Relaxed surfaces of SbPd4Au2Hg2 (Cmmm)

Miller indices refer to the conventional cell with roughly a = 4.2 Å, b = 18.7 Å, c = 4.2 Å. A slab's termination, or an adsorbate's site, needn't be the most stable one. Unless it was free, the lattice is the bulk crystal's, which may come from another functional.

A (150) slab (8 Au, 8 Hg, 16 Pd and 4 Sb atoms), relaxed in r2SCAN:
36
Lattice="4.2299 0 0 0 13.95 0 0 0 25.0495" pbc="T T F"
Hg 2.115 4.72 7.173
Hg 2.115 12.763 7.462
Au 0 0.391 8.368
Pd 0 5.982 8.437
Sb 0 8.837 8.414
Pd 0 11.458 8.392
Au 0 3.219 8.481
Pd 2.115 7.441 9.445
Pd 2.115 10.208 9.682
Hg 2.115 1.793 9.819
Pd 2.115 4.651 10.045
Pd 0 8.589 11.049
Sb 0 5.88 11.104
Au 0 11.491 11.097
Au 0 0.361 11.187
Pd 0 3.201 11.335
Pd 2.115 6.967 12.338
Hg 2.115 9.809 12.51
Hg 2.115 12.875 12.539
Pd 2.115 1.767 12.712
Pd 0 5.534 13.715
Sb 0 2.854 13.945
Au 0 8.373 13.863
Pd 0 0.145 14
Au 0 11.193 13.953
Pd 2.115 4.083 15.004
Hg 2.115 6.941 15.231
Pd 2.115 12.476 15.368
Pd 2.115 1.293 15.605
Pd 0 2.752 16.612
Au 0 5.515 16.569
Sb 0 13.847 16.636
Au 0 8.343 16.681
Pd 0 11.227 16.658
Hg 2.115 9.921 17.587
Hg 2.115 4.014 17.876

A (130) slab (8 Au, 8 Hg, 16 Pd and 4 Sb atoms), relaxed in r2SCAN:
36
Lattice="4.2299 0 0 0 11.3851 0 0 0 27.3734" pbc="T T F"
Hg 2.115 8.147 6.853
Au 0 9.766 7.561
Pd 0 6.917 7.895
Hg 2.115 0.183 8.237
Sb 0 4.381 8.506
Pd 0 1.66 9.229
Pd 2.115 6.035 9.388
Pd 2.115 3.311 9.872
Au 0 10.462 10.18
Au 0 7.676 10.521
Pd 0 4.827 11.137
Pd 2.115 0.794 11.175
Sb 0 2.241 11.848
Hg 2.115 9.417 11.776
Hg 2.115 6.344 12.174
Pd 2.115 3.559 12.801
Pd 0 11.118 12.896
Au 0 8.218 13.406
Au 0 5.307 13.967
Pd 0 2.408 14.478
Pd 2.115 9.966 14.572
Hg 2.115 7.181 15.199
Sb 0 11.285 15.525
Hg 2.115 4.109 15.597
Pd 2.115 1.347 16.199
Pd 0 8.699 16.236
Au 0 5.85 16.853
Au 0 3.063 17.194
Pd 2.115 10.215 17.502
Pd 2.115 7.491 17.985
Pd 0 0.481 18.144
Sb 0 9.145 18.867
Hg 2.115 1.957 19.137
Pd 0 6.609 19.478
Au 0 3.759 19.812
Hg 2.115 5.379 20.52
